Relaxed structures: Pm-3m PrMg(110) on 4H SiC(11-20)

5 cells of PrMg(110) on 2 of SiC(11-20), with [1-10] along [1-100]; the film is strained by +3.0% and −3.7% in the plane and −0.7% along its normal. The learned potential PET-MAD placed the film on the substrate, for up to three pairs of terminations. DFT then relaxed up to 6 Å on each side of the interface, with the rest of the substrate held and the rest of the film rigid, and the same atoms of each slab alone.

The interface (96 C, 25 Mg, 25 Pr and 96 Si atoms), relaxed in r2SCAN+rVV10:
242
Lattice="5.3243 0 0 0 20.1256 0 0 0 43.2" pbc="T T F"
C 2.645 1.851 6.505
C 2.679 6.88 6.51
C 2.645 11.914 6.505
C 2.679 16.943 6.51
C 0.902 4.351 6.587
C 4.418 9.383 6.588
C 0.902 14.413 6.587
C 4.418 19.446 6.588
Si 2.85 0.123 6.747
Si 2.85 10.186 6.747
Si 1.081 2.62 6.774
Si 2.468 5.153 6.75
Si 4.242 7.652 6.776
Si 1.081 12.683 6.774
Si 2.468 15.216 6.75
Si 4.242 17.715 6.776
C 5.302 1.866 8.043
Si 3.545 2.509 7.996
C 3.55 4.388 8.041
Si 5.302 5.022 8.022
C 0.02 6.898 8.043
Si 1.777 7.544 7.997
C 1.769 9.423 8.04
Si 0.018 10.053 8.024
C 5.302 11.929 8.043
Si 3.545 12.572 7.996
C 3.55 14.45 8.041
Si 5.302 15.085 8.022
C 0.02 16.961 8.043
Si 1.777 17.607 7.997
C 1.769 19.485 8.04
Si 0.018 20.116 8.024
C 2.665 1.886 9.581
Si 0.885 2.518 9.612
C 0.871 4.41 9.593
Si 2.649 5.029 9.608
C 2.658 6.919 9.58
Si 4.438 7.549 9.612
C 4.45 9.441 9.596
Si 2.672 10.06 9.608
C 2.665 11.949 9.581
Si 0.885 12.581 9.612
C 0.871 14.473 9.593
Si 2.649 15.092 9.608
C 2.658 16.982 9.58
Si 4.438 17.612 9.612
C 4.45 19.504 9.596
Si 2.672 20.123 9.608
C 5.322 1.882 11.132
Si 3.547 2.513 11.126
C 3.547 4.406 11.129
Si 5.322 5.027 11.131
C 0.002 6.913 11.132
Si 1.776 7.545 11.126
C 1.777 9.437 11.129
Si 0.002 10.059 11.132
C 5.322 11.945 11.132
Si 3.547 12.576 11.126
C 3.547 14.469 11.129
Si 5.322 15.09 11.131
C 0.002 16.976 11.132
Si 1.776 17.608 11.126
C 1.777 19.5 11.129
Si 0.002 20.122 11.132
Si 2.662 -0.001 12.666
C 2.662 1.884 12.666
Si 0.887 2.515 12.666
C 0.887 4.407 12.666
Si 2.662 5.03 12.666
C 2.662 6.916 12.666
Si 4.437 7.546 12.666
C 4.437 9.438 12.666
Si 2.662 10.062 12.666
C 2.662 11.947 12.666
Si 0.887 12.578 12.666
C 0.887 14.47 12.666
Si 2.662 15.093 12.666
C 2.662 16.979 12.666
Si 4.437 17.609 12.666
C 4.437 19.501 12.666
Si 0 -0.001 14.203
C 0 1.884 14.203
Si 3.549 2.515 14.203
C 3.549 4.407 14.203
Si 0 5.03 14.203
C 0 6.916 14.203
Si 1.775 7.546 14.203
C 1.775 9.438 14.203
Si 0 10.062 14.203
C 0 11.947 14.203
Si 3.549 12.578 14.203
C 3.549 14.47 14.203
Si 0 15.093 14.203
C 0 16.979 14.203
Si 1.775 17.609 14.203
C 1.775 19.501 14.203
Si 2.662 -0.001 15.74
C 2.662 1.884 15.74
Si 0.887 2.515 15.74
C 0.887 4.407 15.74
Si 2.662 5.03 15.74
C 2.662 6.916 15.74
Si 4.437 7.546 15.74
C 4.437 9.438 15.74
Si 2.662 10.062 15.74
C 2.662 11.947 15.74
Si 0.887 12.578 15.74
C 0.887 14.47 15.74
Si 2.662 15.093 15.74
C 2.662 16.979 15.74
Si 4.437 17.609 15.74
C 4.437 19.501 15.74
Si 0 -0.001 17.277
C 0 1.884 17.277
Si 3.549 2.515 17.277
C 3.549 4.407 17.277
Si 0 5.03 17.277
C 0 6.916 17.277
Si 1.775 7.546 17.277
C 1.775 9.438 17.277
Si 0 10.062 17.277
C 0 11.947 17.277
Si 3.549 12.578 17.277
C 3.549 14.47 17.277
Si 0 15.093 17.277
C 0 16.979 17.277
Si 1.775 17.609 17.277
C 1.775 19.501 17.277
C 2.667 1.881 18.812
Si 0.891 2.509 18.825
C 0.891 4.401 18.804
Si 2.663 5.025 18.814
C 2.663 6.911 18.803
Si 4.434 7.545 18.811
C 4.437 9.435 18.812
Si 2.664 10.062 18.818
C 2.665 11.947 18.82
Si 0.89 12.58 18.808
C 0.884 14.471 18.816
Si 2.661 15.091 18.829
C 2.671 16.977 18.816
Si 4.447 17.606 18.832
C 4.436 19.499 18.816
Si 2.662 20.122 18.806
Si 3.56 2.516 20.347
C 3.555 4.404 20.346
Si 0 5.027 20.335
C 5.323 6.912 20.342
Si 1.766 7.546 20.321
Si 0.007 10.063 20.342
C 0.007 11.944 20.332
C 1.776 19.502 20.331
C 0.009 1.879 20.38
C 1.78 9.434 20.361
Si 3.56 12.578 20.357
C 3.536 14.469 20.38
Si 5.314 15.092 20.36
C 0.02 16.98 20.383
Si 1.799 17.609 20.361
Si 0.004 20.118 20.35
C 2.678 6.892 21.837
Si 2.646 0.016 21.868
C 2.678 1.893 21.883
Si 0.905 2.517 21.938
C 0.9 4.394 21.85
Si 2.666 5.012 21.895
Si 4.439 7.538 21.891
C 4.434 9.414 21.87
Si 2.671 10.047 21.918
C 2.653 11.923 21.89
Si 0.893 12.57 21.875
C 0.87 14.452 21.887
C 2.704 16.968 21.906
C 4.403 19.485 21.893
Si 2.638 15.079 21.955
Si 4.478 17.581 21.961
Si 5.314 0.083 23.346
Si 1.716 7.544 23.268
C 0.005 11.919 23.338
C 1.693 19.52 23.288
Si 3.595 2.57 23.389
Si 0.004 5.029 23.381
C 5.293 6.915 23.419
Si 0.065 10.062 23.362
Si 3.613 12.559 23.387
Si 5.238 15.051 23.404
Si 1.764 17.698 23.36
C 0.047 1.946 23.525
C 3.521 4.445 23.454
C 1.798 9.42 23.456
C 3.481 14.428 23.476
C 0.067 16.921 23.51
Mg 3.598 6.314 24.881
Mg 3.423 9.747 25.139
Mg 4.227 17.823 25.185
Pr 1.703 3.699 25.409
Pr 1.192 12.017 25.452
Mg 4.458 1.599 25.638
Mg 4.014 14.084 25.65
Pr 1.787 19.928 25.645
Pr 1.488 15.943 25.723
Pr 0.8 8.061 25.779
Pr 3.833 11.852 28.285
Mg 1.291 1.833 28.372
Pr 3.938 3.783 28.387
Mg 1.22 5.775 28.383
Pr 3.791 7.862 28.391
Mg 1.229 13.877 28.397
Mg 1.166 9.937 28.464
Pr 3.941 15.907 28.451
Mg 1.302 17.9 28.467
Pr 4.015 19.858 28.462
Mg 3.931 1.809 31.11
Pr 1.268 3.822 31.11
Mg 3.931 5.834 31.11
Pr 1.268 7.847 31.11
Mg 3.931 9.859 31.11
Pr 1.268 11.872 31.11
Mg 3.931 13.884 31.11
Pr 1.268 15.897 31.11
Mg 3.931 17.91 31.11
Pr 1.268 19.922 31.11
Pr 3.928 3.818 33.842
Pr 3.928 7.843 33.842
Pr 3.928 11.868 33.842
Pr 3.928 15.893 33.842
Pr 3.928 19.919 33.842
Mg 1.263 1.806 33.982
Mg 1.263 5.831 33.982
Mg 1.263 9.856 33.982
Mg 1.263 13.881 33.982
Mg 1.263 17.906 33.982
Mg 3.927 1.806 36.474
Mg 3.927 5.832 36.474
Mg 3.927 9.857 36.474
Mg 3.927 13.882 36.474
Mg 3.927 17.907 36.474
Pr 1.265 3.821 36.678
Pr 1.265 7.846 36.678
Pr 1.265 11.871 36.678
Pr 1.265 15.896 36.678
Pr 1.265 19.921 36.678

The strained slab of Pm-3m PrMg(110) alone (25 Mg and 25 Pr atoms), relaxed in r2SCAN+rVV10:
50
Lattice="5.3243 0 0 0 20.1256 0 0 0 25.6" pbc="T T F"
Mg 4.069 1.77 7.388
Pr 1.407 3.782 7.436
Mg 4.069 5.794 7.387
Pr 1.407 7.807 7.436
Mg 4.069 9.82 7.388
Pr 1.407 11.832 7.436
Mg 4.069 13.845 7.388
Pr 1.407 15.857 7.436
Mg 4.069 17.87 7.388
Pr 1.407 19.883 7.437
Mg 1.407 1.77 10.074
Pr 4.069 3.782 10.088
Mg 1.407 5.795 10.074
Pr 4.069 7.807 10.088
Mg 1.407 9.82 10.074
Pr 4.069 11.832 10.088
Mg 1.407 13.845 10.074
Pr 4.069 15.857 10.088
Mg 1.407 17.87 10.074
Pr 4.069 19.883 10.088
Mg 4.07 1.77 12.794
Pr 1.408 3.783 12.794
Mg 4.07 5.795 12.794
Pr 1.408 7.808 12.794
Mg 4.07 9.82 12.794
Pr 1.408 11.833 12.794
Mg 4.07 13.845 12.794
Pr 1.408 15.858 12.794
Mg 4.07 17.871 12.794
Pr 1.408 19.883 12.794
Pr 4.067 3.779 15.527
Pr 4.067 7.804 15.527
Pr 4.067 11.829 15.527
Pr 4.067 15.854 15.527
Pr 4.067 19.879 15.527
Mg 1.402 1.766 15.666
Mg 1.402 5.792 15.666
Mg 1.402 9.817 15.666
Mg 1.402 13.842 15.666
Mg 1.402 17.867 15.666
Mg 4.066 1.767 18.159
Mg 4.066 5.793 18.159
Mg 4.066 9.818 18.159
Mg 4.066 13.843 18.159
Mg 4.066 17.868 18.159
Pr 1.404 3.782 18.363
Pr 1.404 7.807 18.363
Pr 1.404 11.832 18.363
Pr 1.404 15.857 18.363
Pr 1.404 19.882 18.363
